Relaxed structures: P63mc PbI2(0001) [4H polytype] on F-43m CdTe(111)A

4 cells of PbI2(0001) on 4 of CdTe(111)A, with [2-1-10] along [10-1]; the film is strained by +1.0% and +1.0% in the plane and −1.1% along its normal. The learned potential PET-MAD placed the film on the substrate, for up to three pairs of terminations. DFT then relaxed up to 6 Å on each side of the interface, with the rest of the substrate held and the rest of the film rigid, and the same atoms of each slab alone.

The interface (24 Cd, 32 I, 16 Pb and 24 Te atoms), relaxed in r2SCAN+rVV10:
96
Lattice="9.2304 0 0 -4.6152 7.9938 0 0 0 61.44" pbc="T T F"
Cd 4.575 2.646 6.711
Te 0.01 0.002 7.345
Te 6.877 3.972 7.518
Te 4.629 0.021 7.575
Te 2.324 4 7.575
Cd 2.152 1.244 8.599
Cd 7.095 1.246 8.594
Cd -0.046 5.311 8.586
Cd 4.617 5.52 8.595
Te 2.308 1.332 11.414
Te 6.923 1.332 11.414
Te 0 5.329 11.414
Te 4.615 5.329 11.414
Cd 0 2.665 12.357
Cd 4.615 2.665 12.357
Cd -2.308 6.662 12.357
Cd 2.308 6.662 12.357
Te 0 2.665 15.183
Te 4.615 2.665 15.183
Te -2.308 6.662 15.183
Te 2.308 6.662 15.183
Cd 0 0 16.125
Cd 4.615 0 16.125
Cd -2.308 3.997 16.125
Cd 2.308 3.997 16.125
Te 0 0 18.951
Te 4.615 0 18.951
Te -2.308 3.997 18.951
Te 2.308 3.997 18.951
Cd 2.308 1.332 19.893
Cd 6.923 1.332 19.893
Cd 0 5.329 19.893
Cd 4.615 5.329 19.893
Te 2.308 1.332 22.705
Te 6.927 1.329 22.705
Te -0.001 5.329 22.747
Te 4.614 5.329 22.705
Cd 4.622 2.661 23.626
Cd 0.005 2.643 23.688
Cd -2.324 6.67 23.687
Cd 2.327 6.667 23.689
Te 0.008 2.378 26.513
Te 4.627 2.656 26.476
Te -2.58 6.817 26.511
Te 2.558 6.797 26.514
Cd -2.121 4.109 26.59
Cd 2.147 4.089 26.588
Cd -0.005 7.773 26.589
I 0.02 0.008 30.01
I 4.635 0.011 30.018
I -2.288 4.002 30.019
I 2.331 4.003 30.019
Pb 0.022 2.648 31.854
Pb 4.638 2.673 31.872
Pb -2.306 6.68 31.853
Pb 2.35 6.681 31.854
I 2.331 1.341 33.715
I 6.943 1.341 33.717
I 0.021 5.338 33.697
I 4.637 5.336 33.716
I 0.033 0.009 37.009
I 4.648 0.009 37.009
I -2.275 4.006 37.009
I 2.34 4.006 37.009
Pb 2.34 1.341 38.866
Pb 6.956 1.341 38.866
Pb 0.033 5.338 38.866
Pb 4.648 5.338 38.866
I 0.033 2.673 40.721
I 4.648 2.673 40.721
I -2.275 6.67 40.721
I 2.34 6.67 40.721
I 0.035 0.009 43.992
I 4.65 0.009 43.992
I -2.273 4.006 43.992
I 2.342 4.006 43.992
Pb 0.034 2.674 45.849
Pb 4.649 2.674 45.849
Pb -2.273 6.671 45.849
Pb 2.342 6.671 45.849
I 2.342 1.342 47.704
I 6.957 1.342 47.704
I 0.035 5.338 47.704
I 4.65 5.338 47.704
I 0.034 0.006 51.016
I 4.649 0.006 51.016
I -2.274 4.003 51.016
I 2.341 4.003 51.016
Pb 2.344 1.337 52.866
Pb 6.959 1.337 52.866
Pb 0.036 5.334 52.866
Pb 4.651 5.334 52.866
I 0.034 2.671 54.727
I 4.65 2.671 54.727
I -2.273 6.668 54.727
I 2.342 6.668 54.727

The strained slab of P63mc PbI2(0001) [4H polytype] alone (32 I and 16 Pb atoms), relaxed in r2SCAN+rVV10:
48
Lattice="9.2304 0 0 -4.6152 7.9938 0 0 0 38.4" pbc="T T F"
I 0.046 0.017 6.84
I 4.657 0.014 6.842
I -2.264 4.011 6.841
I 2.351 4.015 6.837
Pb 0.047 2.68 8.7
Pb 4.66 2.68 8.7
Pb -2.261 6.673 8.701
Pb 2.355 6.676 8.7
I 2.35 1.346 10.552
I 6.966 1.348 10.551
I 0.045 5.345 10.554
I 4.66 5.342 10.551
I 0.045 0.016 13.845
I 4.66 0.016 13.845
I -2.263 4.013 13.845
I 2.352 4.013 13.845
Pb 2.352 1.348 15.702
Pb 6.967 1.348 15.702
Pb 0.045 5.345 15.702
Pb 4.66 5.345 15.702
I 0.045 2.68 17.557
I 4.66 2.68 17.557
I -2.263 6.677 17.557
I 2.352 6.677 17.557
I 0.046 0.016 20.828
I 4.662 0.016 20.828
I -2.261 4.013 20.828
I 2.354 4.013 20.828
Pb 0.046 2.68 22.685
Pb 4.661 2.68 22.685
Pb -2.261 6.677 22.685
Pb 2.354 6.677 22.685
I 2.354 1.348 24.54
I 6.969 1.348 24.54
I 0.047 5.345 24.54
I 4.662 5.345 24.54
I 0.045 0.013 27.852
I 4.661 0.013 27.852
I -2.262 4.01 27.852
I 2.353 4.01 27.852
Pb 2.356 1.344 29.702
Pb 6.971 1.344 29.702
Pb 0.048 5.341 29.702
Pb 4.663 5.341 29.702
I 0.046 2.677 31.563
I 4.662 2.677 31.563
I -2.261 6.674 31.563
I 2.354 6.674 31.563

The interface (24 Cd, 32 I, 16 Pb and 24 Te atoms), relaxed in r2SCAN+rVV10:
96
Lattice="9.2304 0 0 -4.6152 7.9938 0 0 0 61.44" pbc="T T F"
Te 4.694 0.045 6.685
Te 9.175 0.044 6.684
Te 6.935 3.925 6.68
Cd 2.319 0.763 7.888
Cd 6.935 1.339 7.907
Cd -0.489 5.624 7.889
Cd 5.13 5.624 7.895
Te 2.308 1.342 10.643
Te 0.007 5.325 10.646
Te 4.607 5.325 10.647
Te 6.923 1.333 10.724
Cd 0 2.665 11.603
Cd 4.615 2.665 11.603
Cd -2.308 6.662 11.603
Cd 2.308 6.662 11.603
Te 0 2.665 14.43
Te 4.615 2.665 14.43
Te -2.308 6.662 14.43
Te 2.308 6.662 14.43
Cd 0 0 15.372
Cd 4.615 0 15.372
Cd -2.308 3.997 15.372
Cd 2.308 3.997 15.372
Te 0 0 18.198
Te 4.615 0 18.198
Te -2.308 3.997 18.198
Te 2.308 3.997 18.198
Cd 2.308 1.332 19.14
Cd 6.923 1.332 19.14
Cd 0 5.329 19.14
Cd 4.615 5.329 19.14
Te 2.308 1.332 21.966
Te 6.923 1.332 21.966
Te 0 5.329 21.966
Te 4.615 5.329 21.966
Cd 0.002 2.662 22.627
Cd 4.618 2.681 23.037
Cd -2.308 6.658 22.955
Cd 2.313 6.657 22.96
Te -0.012 2.489 25.354
Te -2.204 6.574 25.811
Te 2.197 6.57 25.819
Te 4.605 2.876 25.943
Cd 4.612 7.862 26.115
Cd 4.615 0.16 26.628
Cd -2.058 3.867 26.851
Cd 2.044 3.859 26.855
Te -0.007 3.908 28.731
I 4.609 0.564 29.579
I -0.003 0.264 30.204
I 2.88 4.769 30.407
I 6.34 4.77 30.409
Pb -0.005 5.694 31.206
Pb 2.314 1.861 31.846
Pb 6.909 1.862 31.843
Pb 4.61 6.049 32.666
I -0.004 3.244 33.493
I 1.971 7.419 33.748
I 4.614 3.044 33.829
I -1.978 7.418 33.75
I -0.002 0.631 37.037
I 4.613 0.631 37.037
I -2.31 4.628 37.037
I 2.306 4.628 37.037
Pb -0.002 3.295 38.894
Pb 4.613 3.295 38.894
Pb -2.31 7.292 38.894
Pb 2.306 7.292 38.894
I 2.306 1.963 40.749
I 6.921 1.963 40.749
I -0.002 5.96 40.749
I 4.613 5.96 40.749
I -0.002 0.633 44.02
I 4.614 0.633 44.02
I -2.309 4.63 44.02
I 2.306 4.63 44.02
Pb 2.306 1.965 45.877
Pb 6.921 1.965 45.877
Pb -0.002 5.962 45.877
Pb 4.614 5.962 45.877
I -0.002 3.297 47.732
I 4.614 3.297 47.732
I -2.309 7.294 47.732
I 2.306 7.294 47.732
I 0.001 0.63 51.044
I 4.616 0.63 51.044
I -2.307 4.627 51.044
I 2.308 4.627 51.044
Pb 0.003 3.296 52.894
Pb 4.618 3.296 52.894
Pb -2.305 7.293 52.894
Pb 2.311 7.293 52.894
I 2.309 1.963 54.755
I 6.924 1.963 54.755
I 0.001 5.96 54.755
I 4.616 5.96 54.755
